Relaxed structures from a DFT study of these cases:
- a parallel bilayer of GaS in AbbA BccB stacking; sites lettered from the bottom, anions in capitals
- a parallel bilayer of GaS midway between AbbA BccB and AbbA CaaC stacking; sites lettered from the bottom, anions in capitals

They can include metastable forms, forms that only their symmetry keeps from distorting, and reference structures, such as a clean host or a free molecule. Many lattices were held, and may come from another functional.

A free-standing sheet (4 Ga and 4 S atoms), relaxed in r2SCAN+rVV10:
8
Lattice="3.0972 -1.7882 0 3.0972 1.7882 0 0 0 27" pbc="T T F"
S 0 0 7.319
Ga 2.065 0 8.396
Ga 2.065 0 10.833
S 0 0 11.908
S 2.065 0 15.092
Ga 4.13 0 16.167
Ga 4.13 0 18.604
S 2.065 0 19.681

A free-standing sheet (4 Ga and 4 S atoms), relaxed in r2SCAN+rVV10 with the layers' lateral shift held:
8
Lattice="3.0972 -1.7882 0 3.0972 1.7882 0 0 0 27" pbc="T T F"
S 6.193 0 7.255
Ga 2.064 0 8.332
Ga 2.067 0 10.769
S 0 0 11.845
S 3.098 0 15.155
Ga 5.164 0 16.231
Ga 5.161 0 18.668
S 3.096 0 19.745

A free-standing sheet (4 Ga and 4 S atoms), relaxed in rev-vdW-DF2:
8
Lattice="3.1181 -1.8002 0 3.1181 1.8002 0 0 0 27" pbc="T T F"
S 0 0 7.3
Ga 2.079 0 8.393
Ga 2.079 0 10.847
S 0 0 11.94
S 2.079 0 15.06
Ga 4.157 0 16.153
Ga 4.157 0 18.606
S 2.079 0 19.7

A free-standing sheet (4 Ga and 4 S atoms), relaxed in rev-vdW-DF2 with the layers' lateral shift held:
8
Lattice="3.1181 -1.8002 0 3.1181 1.8002 0 0 0 27" pbc="T T F"
S 6.234 0 7.243
Ga 2.077 0 8.336
Ga 2.082 0 10.789
S 0.001 0 11.883
S 3.119 0 15.117
Ga 5.2 0 16.211
Ga 5.195 0 18.664
S 3.116 0 19.757

A free-standing sheet (2 Ga and 2 S atoms), relaxed in LDA with the lattice free:
4
Lattice="3.059 -1.7661 0 3.059 1.7661 0 0 0 19" pbc="T T F"
S 0 0 7.213
Ga 2.039 0 8.295
Ga 2.039 0 10.705
S 0 0 11.787

A free-standing sheet (4 Ga and 4 S atoms), relaxed in LDA:
8
Lattice="3.059 -1.7661 0 3.059 1.7661 0 0 0 27" pbc="T T F"
S 0 0 7.419
Ga 2.039 0 8.502
Ga 2.039 0 10.911
S 0 0 11.995
S 2.039 0 15.005
Ga 4.079 0 16.088
Ga 4.079 0 18.498
S 2.039 0 19.581

A free-standing sheet (4 Ga and 4 S atoms), relaxed in LDA with the layers' lateral shift held:
8
Lattice="3.059 -1.7661 0 3.059 1.7661 0 0 0 27" pbc="T T F"
S 6.116 0 7.352
Ga 2.037 0 8.435
Ga 2.042 0 10.844
S 0.001 0 11.928
S 3.06 0 15.072
Ga 5.101 0 16.156
Ga 5.096 0 18.565
S 3.057 0 19.648
